Relaxed crystal structures

TlCuFe2S4 (P4122), relaxed in r2SCAN+rVV10:
{"group": "P4_122", "cell": {"a": 5.257, "c": 26.436}, "sites": [["Tl", "4c", 0.238, 0.238, 0.375], ["Cu", "4a", 0, 0.5228, 0], ["Fe", "4a", 0, 0.0244, 0], ["Fe", "4b", 0.5, 0.5173, 0], ["S", "8d", 0.2533, 0.268, 0.0492], ["S", "8d", 0.7446, 0.7768, 0.0485]]}

Tl2CuMnFeS4 (P4222), relaxed in r2SCAN+rVV10:
{"group": "P4_222", "cell": {"a": 5.404, "c": 13.124}, "sites": [["Tl", "4o", 0.2495, 0.2495, 0.75], ["Fe", "2a", 0, 0, 0], ["Mn", "2b", 0.5, 0.5, 0], ["Cu", "2c", 0, 0.5, 0], ["S", "8p", 0.2432, 0.2438, 0.1008]]}

Tl2CuMnFeTe4 (P4222), relaxed in r2SCAN+rVV10:
{"group": "P4_222", "cell": {"a": 5.908, "c": 14.588}, "sites": [["Tl", "4o", 0.2349, 0.2349, 0.75], ["Cu", "2a", 0, 0, 0], ["Fe", "2c", 0, 0.5, 0], ["Mn", "2d", 0, 0.5, 0.5], ["Te", "8p", 0.2468, 0.2591, 0.1092]]}

TlCu2PdO4 (I4/mmm), relaxed in r2SCAN+rVV10:
{"group": "I4/mmm", "cell": {"a": 6.702, "c": 9.105}, "sites": [["Tl", "2a", 0, 0, 0], ["Tl", "2b", 0, 0, 0.5], ["Pd", "4c", 0, 0.5, 0], ["Cu", "8f", 0.25, 0.25, 0.25], ["O", "16n", 0, 0.2815, 0.1506]]}

TlCu2PdO4 (I4/mmm), relaxed in HSE06+D3:
{"group": "I4/mmm", "cell": {"a": 6.662, "c": 9.095}, "sites": [["Tl", "2a", 0, 0, 0], ["Tl", "2b", 0, 0, 0.5], ["Pd", "4c", 0, 0.5, 0], ["Cu", "8f", 0.25, 0.25, 0.25], ["O", "16n", 0, 0.2811, 0.1486]]}

TlCu2PtO4 (I4/mmm), relaxed in r2SCAN+rVV10:
{"group": "I4/mmm", "cell": {"a": 6.74, "c": 9.082}, "sites": [["Tl", "2a", 0, 0, 0], ["Tl", "2b", 0, 0, 0.5], ["Pt", "4c", 0, 0.5, 0], ["Cu", "8f", 0.25, 0.25, 0.25], ["O", "16n", 0, 0.2819, 0.15]]}

TlCuPt2O4 (C2/m), relaxed in r2SCAN+rVV10:
{"group": "C2/m", "cell": {"a": 11.498, "b": 6.81, "c": 6.722, "beta": 124.58}, "sites": [["Tl", "2a", 0, 0, 0], ["Tl", "2d", 0, 0.5, 0.5], ["Pt", "2b", 0, 0.5, 0], ["Pt", "2c", 0, 0, 0.5], ["Pt", "4f", 0.25, 0.25, 0.5], ["Cu", "4e", 0.25, 0.25, 0], ["O", "4i", 0.1487, 0, 0.8613], ["O", "4i", 0.1427, 0, 0.4219], ["O", "8j", 0.1438, 0.2836, 0.1406]]}

TlCuPdPtO4 (C2/m), relaxed in HSE06+D3:
{"group": "C2/m", "cell": {"a": 11.419, "b": 6.743, "c": 6.714, "beta": 125.39}, "sites": [["Tl", "2a", 0, 0, 0], ["Tl", "2d", 0, 0.5, 0.5], ["Pt", "2b", 0, 0.5, 0], ["Pt", "2c", 0, 0, 0.5], ["Pd", "4f", 0.25, 0.25, 0.5], ["Cu", "4e", 0.25, 0.25, 0], ["O", "4i", 0.1478, 0, 0.8642], ["O", "4i", 0.1418, 0, 0.4217], ["O", "8j", 0.1442, 0.282, 0.1397]]}

Tl2CuCoFeS4 (P4222), relaxed in HSE06+D3:
{"group": "P4_222", "cell": {"a": 5.455, "c": 13.459}, "sites": [["Tl", "4o", 0.2484, 0.2484, 0.75], ["Cu", "2a", 0, 0, 0], ["Fe", "2c", 0, 0.5, 0], ["Co", "2d", 0, 0.5, 0.5], ["S", "8p", 0.249, 0.2559, 0.0949]]}

Tl2CuNiFeS4 (P4222), relaxed in HSE06+D3:
{"group": "P4_222", "cell": {"a": 5.475, "c": 13.234}, "sites": [["Tl", "4o", 0.2477, 0.2477, 0.75], ["Cu", "2a", 0, 0, 0], ["Fe", "2c", 0, 0.5, 0], ["Ni", "2d", 0, 0.5, 0.5], ["S", "8p", 0.2534, 0.2579, 0.0931]]}

Tl2Cu3Pd3O8 (C2/c), relaxed in HSE06+D3:
{"group": "C2/c", "cell": {"a": 11.427, "b": 6.698, "c": 13.335, "beta": 126.18}, "sites": [["Tl", "4a", 0, 0, 0], ["Tl", "4e", 0, 0.4532, 0.25], ["Pd", "4b", 0, 0.5, 0], ["Pd", "4e", 0, -0.0001, 0.25], ["Pd", "4d", 0.25, 0.25, 0.5], ["Cu", "4c", 0.25, 0.25, 0], ["Cu", "8f", 0.2509, 0.2506, 0.2483], ["O", "8f", 0.1449, 0.005, 0.9322], ["O", "8f", 0.1481, 0.0015, 0.2153], ["O", "8f", 0.1479, 0.2825, 0.073], ["O", "8f", 0.1444, 0.7187, 0.075]]}

Tl2Cu3Pd2PtO8 (C2/c), relaxed in r2SCAN+rVV10:
{"group": "C2/c", "cell": {"a": 11.475, "b": 6.731, "c": 13.492, "beta": 126.28}, "sites": [["Tl", "4a", 0, 0, 0], ["Tl", "4e", 0, 0.4599, 0.25], ["Pd", "4b", 0, 0.5, 0], ["Pt", "4e", 0, -0.0015, 0.25], ["Pd", "4d", 0.25, 0.25, 0.5], ["Cu", "4c", 0.25, 0.25, 0], ["Cu", "8f", 0.2499, 0.2509, 0.2481], ["O", "8f", 0.1445, 0.0067, 0.9317], ["O", "8f", 0.1488, 0.0011, 0.2164], ["O", "8f", 0.1506, 0.2831, 0.0746], ["O", "8f", 0.146, 0.7188, 0.077]]}

Tl2Cu3Pd2PtO8 (Pmm2), relaxed in r2SCAN+rVV10:
{"group": "Pmm2", "cell": {"a": 5.727, "b": 5.693, "c": 5.786}, "sites": [["Tl", "1a", 0, 0, 0], ["Tl", "1d", 0.5, 0.5, 0.4823], ["Cu", "2e", 0.247, 0, 0.4879], ["Pd", "2h", 0.5, 0.2513, -0.0065], ["Cu", "1b", 0, 0.5, 0.2421], ["Pt", "1b", 0, 0.5, 0.7401], ["O", "4i", 0.2548, 0.2559, 0.2539], ["O", "4i", 0.2581, 0.2562, 0.7282]]}

Tl2Cu3Pd2PtO8 (C2/c), relaxed in r2SCAN+rVV10:
{"group": "C2/c", "cell": {"a": 11.482, "b": 6.782, "c": 13.343, "beta": 126.01}, "sites": [["Tl", "4a", 0, 0, 0], ["Tl", "4e", 0, 0.4621, 0.25], ["Pt", "4b", 0, 0.5, 0], ["Pd", "4e", 0, -0.0006, 0.25], ["Pd", "4d", 0.25, 0.25, 0.5], ["Cu", "4c", 0.25, 0.25, 0], ["Cu", "8f", 0.2508, 0.2513, 0.2481], ["O", "8f", 0.1467, 0.0066, 0.9331], ["O", "8f", 0.1511, 0.0017, 0.2172], ["O", "8f", 0.1466, 0.2834, 0.0724], ["O", "8f", 0.1435, 0.7179, 0.0756]]}
